Relaxed surfaces of MnCoAl5 (Cmcm)

Miller indices refer to the conventional cell with roughly a = 7.7 Å, b = 13.3 Å, c = 7.7 Å. A slab's termination, or an adsorbate's site, needn't be the most stable one. Unless it was free, the lattice is the bulk crystal's, which may come from another functional.

A (001) slab (80 Al, 16 Co and 16 Mn atoms, net moment 0.6 μB), relaxed in r2SCAN:
112
Lattice="7.6089 0 0 0.0706 13.2307 0 0 0 29.9252" pbc="T T F"
Al 7.593 0.013 7.022
Al 7.499 2.464 7.773
Al 5.958 5.428 7.836
Al 3.73 8.776 7.803
Al 2.303 12.011 7.809
Al 5.476 12.109 7.813
Al 1.816 5.595 7.87
Al 2.353 3.129 8.91
Al 6.195 9.657 8.897
Al 3.81 0.626 9.042
Al 5.268 3.075 9.049
Co 0.111 4.427 8.968
Al 1.525 9.649 9.034
Co 3.918 10.819 8.95
Mn 0.08 11.68 9.048
Mn 1.345 0.815 9.059
Mn 3.856 5.125 9.134
Al 0.047 7.175 9.087
Co 6.194 0.835 9.159
Mn 5.173 7.393 9.153
Co 2.44 7.413 9.264
Al 7.592 2.648 10.59
Al 6.137 5.296 10.618
Al 2.384 11.904 10.567
Al 5.371 11.923 10.565
Al 1.558 5.319 10.65
Al 3.833 9.214 10.663
Al 7.603 0.005 11.041
Al 3.854 6.609 11.141
Al 5.331 1.314 11.437
Al 2.269 1.29 11.481
Al 3.851 4.011 11.502
Al 1.563 7.923 11.503
Al 6.109 7.896 11.536
Al 0.077 10.624 11.464
Mn 7.562 1.591 12.993
Co 3.827 2.205 13.003
Al 1.552 3.511 13.002
Al 6.069 3.551 12.991
Mn 2.439 5.832 13.043
Co 5.26 5.795 13.04
Al 7.614 6.19 13.021
Mn 3.785 8.221 13.039
Co 0.049 8.848 13.025
Al 5.387 10.13 13.007
Al 2.287 10.177 12.995
Co 1.469 12.432 12.971
Mn 6.283 12.452 12.988
Al 3.839 12.806 12.976
Al 2.274 1.292 14.508
Al 3.845 4.011 14.52
Al 6.106 7.906 14.523
Al 0.072 10.628 14.53
Al 5.335 1.313 14.559
Al 1.567 7.927 14.576
Al 7.607 0.001 14.948
Al 3.842 6.614 14.977
Al 2.343 11.919 15.349
Al 7.604 2.604 15.405
Al 1.566 5.323 15.417
Al 6.114 5.302 15.367
Al 3.839 9.219 15.395
Al 5.413 11.94 15.402
Al 3.835 0.425 16.904
Mn 1.401 0.783 16.882
Co 6.189 0.82 16.885
Al 2.288 3.104 16.923
Al 5.38 3.065 16.934
Co 7.621 4.411 16.922
Mn 3.887 5.024 16.932
Al 0.071 7.04 16.95
Mn 5.237 7.394 16.937
Al 1.624 9.669 16.93
Al 6.132 9.716 16.918
Co 3.862 10.998 16.9
Mn 0.126 11.625 16.886
Co 2.442 7.414 16.954
Al 7.597 2.605 18.423
Al 1.571 5.325 18.444
Al 2.348 11.923 18.422
Al 5.41 11.95 18.389
Al 6.118 5.302 18.488
Al 3.834 9.222 18.461
Al 7.595 0.006 18.784
Al 3.846 6.61 18.885
Al 2.282 1.297 19.275
Al 5.312 1.319 19.307
Al 3.857 3.967 19.335
Al 0.077 10.632 19.262
Al 1.526 7.942 19.358
Al 6.149 7.923 19.36
Co 1.47 12.433 20.661
Mn 7.593 1.49 20.791
Co 5.255 5.78 20.766
Mn 6.346 12.453 20.772
Al 3.863 12.671 20.838
Al 6.18 3.54 20.876
Mn 2.495 5.8 20.866
Al 7.639 5.989 20.883
Mn 3.83 8.166 20.877
Al 2.386 10.197 20.891
Co 3.729 2.189 20.957
Al 1.486 3.486 21.015
Co 7.602 9.027 20.975
Al 5.324 10.189 21.028
Al 2.024 1.02 22.055
Al 5.491 1.188 22.089
Al 6.044 7.737 22.112
Al 1.608 7.835 22.117
Al 0.18 11.07 22.122
Al 3.95 4.151 22.152
Al 3.855 6.602 22.903

A (001) slab (80 Al, 16 Co and 16 Mn atoms), relaxed in r2SCAN with the first 48 atoms held:
112
Lattice="7.6089 0 0 0.0706 13.2307 0 0 0 29.5358" pbc="T T F"
Al 5.347 1.308 11.441
Al 1.578 7.923 11.441
Al 2.263 1.297 11.505
Al 3.835 4.009 11.498
Al 6.103 7.913 11.505
Al 0.065 10.624 11.498
Mn 7.552 1.597 13.007
Co 3.846 2.196 13.007
Al 1.544 3.521 13.007
Al 6.06 3.557 13.007
Co 5.24 5.812 13.007
Mn 2.437 5.852 13.007
Al 7.608 6.196 13.007
Mn 3.783 8.213 13.007
Co 0.077 8.812 13.007
Al 5.384 10.137 13.007
Al 2.291 10.172 13.007
Co 1.471 12.427 13.007
Mn 6.277 12.467 13.007
Al 3.839 12.812 13.007
Al 2.263 1.297 14.509
Al 3.835 4.009 14.516
Al 6.103 7.913 14.509
Al 0.065 10.624 14.516
Al 5.347 1.308 14.573
Al 1.578 7.923 14.573
Al 0 0 14.963
Al 3.84 6.615 14.963
Al 7.614 2.607 15.409
Al 1.576 5.318 15.416
Al 6.101 5.308 15.352
Al 3.845 9.222 15.409
Al 2.332 11.923 15.352
Al 5.416 11.933 15.416
Al 3.84 0.419 16.918
Mn 1.402 0.763 16.918
Co 6.209 0.804 16.918
Al 2.295 3.094 16.918
Al 5.389 3.059 16.918
Co 7.603 4.419 16.918
Mn 3.897 5.018 16.918
Al 0.071 7.034 16.918
Co 2.439 7.419 16.918
Mn 5.242 7.379 16.918
Al 1.62 9.674 16.918
Al 6.135 9.709 16.918
Co 3.833 11.034 16.918
Mn 0.128 11.633 16.918
Al 3.859 6.602 6.99
Al 0.09 13.217 6.99
Al 7.501 2.418 7.745
Al 3.732 9.034 7.745
Al 6.044 5.37 7.803
Al 1.685 5.496 7.8
Al 2.275 11.986 7.803
Al 5.525 12.112 7.8
Al 2.358 3.081 8.975
Co 0.1 4.33 8.997
Al 6.197 9.696 8.975
Co 3.939 10.945 8.997
Al 3.818 0.559 9.061
Mn 1.336 0.8 9.082
Al 5.285 3.046 9.061
Mn 3.853 5.08 9.08
Al 0.049 7.174 9.061
Mn 5.176 7.415 9.082
Al 1.516 9.662 9.061
Mn 0.084 11.695 9.08
Co 6.219 0.809 9.174
Co 2.45 7.424 9.174
Al 7.596 2.624 10.628
Al 1.55 5.323 10.611
Al 6.142 5.291 10.607
Al 3.826 9.239 10.628
Al 2.373 11.906 10.607
Al 5.39 11.939 10.611
Al 0.006 0.001 11.084
Al 3.846 6.616 11.084
Al 7.598 2.607 18.437
Al 1.57 5.33 18.418
Al 3.829 9.222 18.437
Al 5.41 11.945 18.418
Al 6.113 5.305 18.473
Al 2.344 11.921 18.473
Al 7.598 0.004 18.839
Al 3.829 6.619 18.839
Al 2.297 1.316 19.322
Al 5.307 1.319 19.346
Al 3.841 3.988 19.307
Al 1.537 7.934 19.346
Al 6.137 7.931 19.322
Al 0.071 10.603 19.307
Co 5.241 5.812 20.707
Co 1.472 12.427 20.707
Mn 7.592 1.502 20.835
Mn 2.5 5.828 20.814
Mn 3.823 8.117 20.835
Mn 6.34 12.443 20.814
Al 6.166 3.564 20.907
Al 7.633 6.028 20.88
Al 2.396 10.179 20.907
Al 3.864 12.643 20.88
Co 3.756 2.3 20.988
Co 7.595 8.915 20.988
Al 1.481 3.534 21.083
Al 5.321 10.149 21.083
Al 2.075 1.055 22.062
Al 5.454 1.182 22.108
Al 3.941 4.365 22.105
Al 5.915 7.67 22.062
Al 1.685 7.798 22.108
Al 0.172 10.98 22.105

A (010) slab (80 Al, 16 Co and 16 Mn atoms, net moment 4.9 μB), relaxed in r2SCAN:
112
Lattice="7.8226 0 0 0 15.2979 0 0 0 27.4414" pbc="T T F"
Al 0.108 0.011 7.185
Al 3.804 0.011 7.185
Al 5.867 3.83 7.778
Al 5.867 11.492 7.803
Mn 5.867 1.334 7.938
Mn 5.867 6.307 7.918
Mn 5.867 13.984 7.933
Mn 5.867 9.017 7.954
Al 0.44 2.348 8.393
Al 3.472 2.348 8.393
Al 0.47 5.327 8.367
Al 3.441 5.327 8.367
Al 0.483 9.981 8.359
Al 3.429 9.981 8.359
Al 0.44 12.971 8.397
Al 3.471 12.971 8.397
Co 1.956 -0.001 8.784
Co 1.956 7.652 8.829
Co 1.956 3.822 9.422
Co 1.956 11.494 9.406
Al 4.246 7.655 9.554
Al 7.488 7.655 9.554
Al 4.294 0.007 9.765
Al 7.44 0.007 9.765
Al 5.867 2.315 10.28
Al 5.867 5.34 10.263
Al 5.867 9.991 10.285
Al 5.867 12.997 10.277
Al 1.956 1.554 10.573
Al 1.956 6.12 10.563
Al 1.956 9.192 10.566
Al 1.956 13.756 10.586
Al 0.342 3.854 11.099
Al 3.569 3.854 11.099
Al 0.365 11.469 11.109
Al 3.546 11.469 11.109
Co 5.867 7.672 11.305
Co 5.867 0.001 11.528
Co 5.867 3.845 12.171
Co 5.867 11.486 12.193
Al 4.363 1.58 12.417
Al 7.371 1.58 12.417
Al 4.399 6.134 12.403
Al 7.335 6.134 12.403
Al 4.383 9.176 12.413
Al 7.351 9.176 12.413
Al 4.353 13.73 12.42
Al 7.381 13.73 12.42
Mn 1.956 2.497 12.867
Mn 1.956 5.197 12.857
Mn 1.956 10.112 12.86
Mn 1.956 12.834 12.88
Al 1.956 7.656 13.202
Al 1.956 0.013 13.259
Al 3.922 3.857 13.714
Al 7.811 3.857 13.714
Al 0.011 11.451 13.728
Al 3.9 11.451 13.728
Al 5.867 7.652 14.239
Al 5.867 15.294 14.183
Mn 5.867 2.474 14.561
Mn 5.867 5.195 14.582
Mn 5.867 10.111 14.585
Mn 5.867 12.811 14.574
Al 0.441 1.578 15.022
Al 3.47 1.578 15.022
Al 0.472 6.131 15.028
Al 3.439 6.131 15.028
Al 0.488 9.173 15.038
Al 3.424 9.173 15.038
Al 0.452 13.728 15.024
Al 3.46 13.728 15.024
Co 1.956 3.821 15.249
Co 1.956 11.463 15.27
Co 1.956 0.009 15.914
Co 1.956 7.636 16.136
Al 4.276 3.838 16.333
Al 7.457 3.838 16.333
Al 4.254 11.454 16.342
Al 7.48 11.454 16.342
Al 5.867 1.551 16.855
Al 5.867 6.115 16.875
Al 5.867 9.188 16.878
Al 5.867 13.754 16.868
Al 1.956 2.31 17.165
Al 1.956 5.317 17.157
Al 1.956 9.967 17.179
Al 1.956 12.993 17.162
Al 0.383 0.003 17.676
Al 3.529 0.003 17.676
Al 0.335 7.653 17.888
Al 3.577 7.653 17.888
Co 5.867 3.814 18.035
Co 5.867 11.486 18.02
Co 5.867 7.655 18.612
Co 5.867 0.011 18.657
Al 4.352 2.336 19.045
Al 7.382 2.336 19.045
Al 4.351 12.959 19.048
Al 7.383 12.959 19.048
Al 4.394 5.327 19.082
Al 7.34 5.327 19.082
Al 4.382 9.981 19.075
Al 7.352 9.981 19.075
Mn 1.956 1.324 19.508
Mn 1.956 6.291 19.487
Mn 1.956 9 19.524
Mn 1.956 13.973 19.504
Al 1.956 3.816 19.638
Al 1.956 11.478 19.663
Al 4.019 -0.001 20.256
Al 7.715 -0.001 20.256

A (110) slab (40 Al, 8 Co and 8 Mn atoms, net moment 0.9 μB), relaxed in r2SCAN with the first 22 atoms held:
56
Lattice="7.6089 0 0 0 7.8226 0 0 0 27.0918" pbc="T T F"
Al 7.544 4.358 11.149
Al 7.544 7.376 11.149
Co 3.775 1.956 11.559
Mn 7.481 1.956 12.158
Al 5.277 0.389 12.448
Al 5.277 3.522 12.448
Al 2.193 0.454 12.458
Al 2.193 3.458 12.458
Mn 1.332 5.867 12.992
Co 6.138 5.867 12.952
Al 3.77 5.867 13.336
Al 7.538 0 13.755
Al 7.538 3.911 13.755
Al 3.698 1.956 14.174
Mn 6.136 1.956 14.519
Co 1.33 1.956 14.559
Al 2.191 4.301 15.063
Al 5.275 4.365 15.053
Al 2.191 7.433 15.063
Al 5.275 7.369 15.053
Mn 7.595 5.867 15.353
Co 3.692 5.867 15.952
Al 3.848 0.09 7.105
Al 3.848 3.821 7.105
Al 7.5 1.956 7.707
Mn 2.391 1.956 7.919
Co 5.146 1.956 8.069
Al 1.441 4.314 8.287
Al 1.441 7.42 8.287
Al 6.109 4.3 8.377
Al 6.109 7.434 8.377
Mn 3.828 5.867 8.635
Co 7.598 5.867 9.319
Al 3.772 0.425 9.746
Al 3.772 3.486 9.746
Al 5.99 1.956 10.246
Al 1.475 1.956 10.264
Al 2.203 5.867 10.593
Al 5.343 5.867 10.649
Al 7.539 0.447 16.374
Al 7.539 3.464 16.374
Al 2.16 1.956 16.89
Al 5.299 1.956 16.924
Al 1.442 5.867 17.22
Al 5.994 5.867 17.254
Al 3.69 4.351 17.841
Al 3.69 7.382 17.841
Co 7.586 1.956 18.189
Mn 3.719 1.956 19.004
Al 1.377 0.305 19.112
Al 1.377 3.606 19.112
Al 6.086 0.409 19.169
Al 6.086 3.503 19.169
Co 2.271 5.867 19.274
Mn 4.937 5.867 19.655
Al 7.539 5.867 19.79

A (130) slab (80 Al, 16 Co and 16 Mn atoms, net moment 5 μB), relaxed in r2SCAN:
112
Lattice="7.8226 0 0 0 13.2309 0 0 0 30.5054" pbc="T T F"
Mn 5.867 6.144 7.181
Co 1.956 7.291 7.598
Al 0.395 5.358 8.069
Al 3.516 5.358 8.069
Al 4.185 8.011 8.104
Al 7.548 8.011 8.104
Al 1.956 9.566 8.133
Al 5.867 3.81 8.165
Al 0.039 0.084 9.325
Al 3.872 0.084 9.325
Al 0.417 2.756 9.387
Al 3.495 2.756 9.387
Al 4.309 10.599 9.361
Al 7.425 10.599 9.361
Mn 5.867 1.669 9.505
Co 5.867 8.828 9.528
Mn 1.956 11.678 9.49
Co 1.956 4.51 9.631
Al 5.867 6.259 9.709
Al 1.956 7.054 9.769
Mn 5.867 12.485 10.776
Co 1.956 0.797 10.87
Al 5.867 3.624 11.129
Al 1.956 9.706 11.125
Al 0.355 5.337 11.155
Al 3.556 5.337 11.155
Al 4.365 7.942 11.166
Al 7.369 7.942 11.166
Al 4.298 1.328 11.689
Al 7.436 1.328 11.689
Al 1.956 3.068 11.697
Al 5.867 10.154 11.731
Al 0.424 11.968 11.709
Al 3.487 11.968 11.709
Co 5.867 5.869 12.111
Mn 1.956 7.415 12.128
Al 1.956 0.434 13.233
Co 5.867 2.191 13.238
Mn 1.956 5.01 13.299
Co 1.956 11.067 13.296
Al 5.867 12.841 13.282
Al 4.372 4.016 13.389
Al 7.362 4.016 13.389
Al 0.011 6.629 13.449
Al 3.9 6.629 13.449
Mn 5.867 8.214 13.439
Al 0.427 9.263 13.408
Al 3.485 9.263 13.408
Al 4.364 1.326 14.824
Al 7.37 1.326 14.824
Al 1.956 3.083 14.833
Mn 5.867 5.887 14.826
Co 1.956 7.437 14.833
Al 0.377 11.921 14.804
Al 3.534 11.921 14.804
Al 5.867 10.182 14.898
Al 1.956 9.685 15.608
Mn 1.956 0.749 15.679
Al 5.867 3.553 15.672
Al 0.453 5.31 15.681
Al 3.458 5.31 15.681
Al 4.288 7.945 15.702
Al 7.446 7.945 15.702
Co 5.867 12.429 15.673
Al 3.922 0.007 17.056
Al 7.811 0.007 17.056
Al 0.461 2.62 17.117
Al 3.451 2.62 17.117
Al 4.338 10.604 17.097
Al 7.396 10.604 17.097
Mn 1.956 11.652 17.067
Mn 5.867 1.626 17.207
Al 1.956 7.026 17.224
Co 5.867 8.8 17.209
Co 1.956 4.444 17.268
Al 5.867 6.201 17.272
Co 1.956 0.767 18.394
Mn 5.867 12.452 18.378
Al 5.867 3.568 18.808
Al 0.387 5.308 18.817
Al 3.525 5.308 18.817
Al 4.336 7.899 18.796
Al 7.398 7.899 18.796
Al 1.956 9.712 18.774
Al 0.454 11.924 19.339
Al 3.458 11.924 19.339
Al 4.266 1.298 19.351
Al 7.467 1.298 19.351
Al 1.956 3.012 19.377
Al 5.867 10.16 19.381
Co 5.867 5.839 19.635
Mn 1.956 7.381 19.729
Al 5.867 12.813 20.737
Al 1.956 0.377 20.797
Co 5.867 2.126 20.874
Mn 1.956 4.967 21.001
Mn 5.867 8.189 21.015
Co 1.956 11.038 20.978
Al 4.328 3.879 21.118
Al 7.406 3.879 21.118
Al 0.398 9.268 21.144
Al 3.513 9.268 21.144
Al 3.95 6.552 21.18
Al 7.784 6.552 21.18
Al 1.956 2.826 22.34
Al 4.307 1.278 22.436
Al 7.427 1.278 22.436
Al 5.867 10.3 22.372
Al 0.274 11.855 22.402
Al 3.637 11.855 22.402
Co 5.867 12.576 22.907
Mn 1.956 0.492 23.325

A (100) slab (120 Al, 24 Co and 24 Mn atoms), relaxed in r2SCAN:
168
Lattice="7.8226 0 0 0 26.3228 0 0 0 26.8732" pbc="T T F"
Mn 5.867 0.581 7.21
Mn 1.956 12.61 7.186
Mn 5.867 13.743 7.21
Mn 1.956 25.771 7.186
Al 0.32 1.414 8.13
Al 3.592 1.414 8.13
Al 4.228 11.779 8.144
Al 7.506 11.779 8.144
Al 0.32 14.575 8.13
Al 3.592 14.575 8.13
Al 4.228 24.941 8.144
Al 7.506 24.941 8.144
Al 5.867 3.029 8.191
Al 1.956 10.157 8.205
Al 5.867 16.191 8.191
Al 1.956 23.319 8.205
Al 0.021 6.59 9.384
Al 3.89 6.59 9.384
Al 0.021 19.752 9.384
Al 3.89 19.752 9.384
Al 0.356 3.937 9.488
Al 3.556 3.937 9.488
Al 4.265 9.233 9.511
Al 7.469 9.233 9.511
Al 0.356 17.099 9.488
Al 3.556 17.099 9.488
Al 4.265 22.395 9.511
Al 7.469 22.395 9.511
Co 1.956 2.214 9.599
Co 5.867 10.96 9.596
Co 1.956 15.375 9.599
Co 5.867 24.122 9.596
Al 5.867 0.389 9.715
Co 5.867 4.945 9.697
Co 1.956 8.248 9.701
Al 1.956 12.778 9.718
Al 5.867 13.55 9.715
Co 5.867 18.106 9.697
Co 1.956 21.409 9.701
Al 1.956 25.939 9.718
Mn 1.956 5.742 10.839
Mn 1.956 18.903 10.839
Mn 5.867 7.356 10.858
Mn 5.867 20.517 10.858
Al 0.449 1.317 11.196
Al 3.463 1.317 11.196
Al 5.867 3.094 11.168
Al 1.956 10.083 11.169
Al 4.345 11.838 11.19
Al 7.389 11.838 11.19
Al 0.449 14.478 11.196
Al 3.463 14.478 11.196
Al 5.867 16.255 11.168
Al 1.956 23.245 11.169
Al 4.345 25 11.19
Al 7.389 25 11.19
Al 4.354 5.281 11.789
Al 7.38 5.281 11.789
Al 0.462 7.879 11.786
Al 3.449 7.879 11.786
Al 5.867 9.666 11.85
Al 4.354 18.443 11.789
Al 7.38 18.443 11.789
Al 0.462 21.041 11.786
Al 3.449 21.041 11.786
Al 5.867 22.827 11.85
Al 1.956 3.47 11.867
Al 1.956 16.631 11.867
Mn 5.867 0.825 12.135
Mn 1.956 12.343 12.139
Mn 5.867 13.986 12.135
Mn 1.956 25.504 12.139
Al 0 0 13.437
Al 3.911 0 13.437
Al 4.297 2.655 13.438
Al 7.437 2.655 13.438
Co 5.867 4.439 13.425
Al 1.956 6.179 13.422
Co 1.956 8.723 13.448
Al 0.386 10.507 13.435
Al 3.525 10.507 13.435
Co 5.867 11.534 13.418
Al 0 13.161 13.437
Al 3.911 13.161 13.437
Al 4.297 15.816 13.438
Al 7.437 15.816 13.438
Co 5.867 17.6 13.425
Al 1.956 19.341 13.422
Co 1.956 21.884 13.448
Al 0.386 23.668 13.435
Al 3.525 23.668 13.435
Co 5.867 24.696 13.418
Co 1.956 1.627 13.455
Al 5.867 6.982 13.451
Co 1.956 14.788 13.455
Al 5.867 20.144 13.451
Mn 5.867 0.819 14.734
Mn 1.956 12.336 14.738
Mn 5.867 13.98 14.734
Mn 1.956 25.498 14.738
Al 1.956 3.495 15.023
Al 5.867 9.691 15.006
Al 1.956 16.657 15.023
Al 5.867 22.853 15.006
Al 4.373 5.282 15.087
Al 7.36 5.282 15.087
Al 0.442 7.88 15.084
Al 3.469 7.88 15.084
Al 4.373 18.443 15.087
Al 7.36 18.443 15.087
Al 0.442 21.042 15.084
Al 3.469 21.042 15.084
Al 0.434 1.323 15.683
Al 3.477 1.323 15.683
Al 5.867 3.078 15.704
Al 1.956 10.068 15.705
Al 4.36 11.845 15.677
Al 7.374 11.845 15.677
Al 0.434 14.484 15.683
Al 3.477 14.484 15.683
Al 5.867 16.239 15.704
Al 1.956 23.229 15.705
Al 4.36 25.006 15.677
Al 7.374 25.006 15.677
Mn 1.956 5.806 16.015
Mn 5.867 7.419 16.034
Mn 1.956 18.967 16.015
Mn 5.867 20.581 16.034
Al 5.867 0.384 17.155
Co 5.867 4.914 17.172
Co 1.956 8.217 17.176
Al 1.956 12.773 17.158
Al 5.867 13.545 17.155
Co 5.867 18.075 17.172
Co 1.956 21.378 17.176
Al 1.956 25.934 17.158
Co 1.956 2.201 17.277
Co 5.867 10.948 17.274
Co 1.956 15.363 17.277
Co 5.867 24.109 17.274
Al 0.354 3.928 17.362
Al 3.557 3.928 17.362
Al 4.267 9.224 17.385
Al 7.467 9.224 17.385
Al 0.354 17.089 17.362
Al 3.557 17.089 17.362
Al 4.267 22.386 17.385
Al 7.467 22.386 17.385
Al 3.932 6.571 17.489
Al 7.802 6.571 17.489
Al 3.932 19.733 17.489
Al 7.802 19.733 17.489
Al 0.316 1.382 18.729
Al 3.595 1.382 18.729
Al 5.867 3.004 18.668
Al 1.956 10.132 18.682
Al 4.231 11.748 18.743
Al 7.503 11.748 18.743
Al 0.316 14.543 18.729
Al 3.595 14.543 18.729
Al 5.867 16.165 18.668
Al 1.956 23.294 18.682
Al 4.231 24.909 18.743
Al 7.503 24.909 18.743
Mn 5.867 0.552 19.688
Mn 1.956 12.58 19.663
Mn 5.867 13.713 19.688
Mn 1.956 25.742 19.663
